Relaxed crystal structures

Pt3Se4 (R-3m), relaxed in r2SCAN+D4:
{"group": "R-3m", "cell": {"a": 3.743, "c": 34.801}, "sites": [["Pt", "3a", 0, 0, 0], ["Pt", "6c", 0, 0, 0.1437], ["Se", "6c", 0, 0, 0.2963], ["Se", "6c", 0, 0, 0.4445]]}

La4N3 (R-3m), relaxed in r2SCAN+D4:
{"group": "R-3m", "cell": {"a": 3.728, "c": 38.046}, "sites": [["La", "6c", 0, 0, 0.1162], ["La", "6c", 0, 0, 0.3718], ["N", "3a", 0, 0, 0], ["N", "6c", 0, 0, 0.2483]]}

Tb4P3 (R-3m), relaxed in r2SCAN+D4:
{"group": "R-3m", "cell": {"a": 3.998, "c": 38.171}, "sites": [["Tb", "6c", 0, 0, 0.1251], ["Tb", "6c", 0, 0, 0.3748], ["P", "3a", 0, 0, 0], ["P", "6c", 0, 0, 0.247]]}

Ac4N3 (R-3m), relaxed in r2SCAN+D4:
{"group": "R-3m", "cell": {"a": 3.861, "c": 39.544}, "sites": [["Ac", "6c", 0, 0, 0.1168], ["Ac", "6c", 0, 0, 0.372], ["N", "3a", 0, 0, 0], ["N", "6c", 0, 0, 0.2476]]}
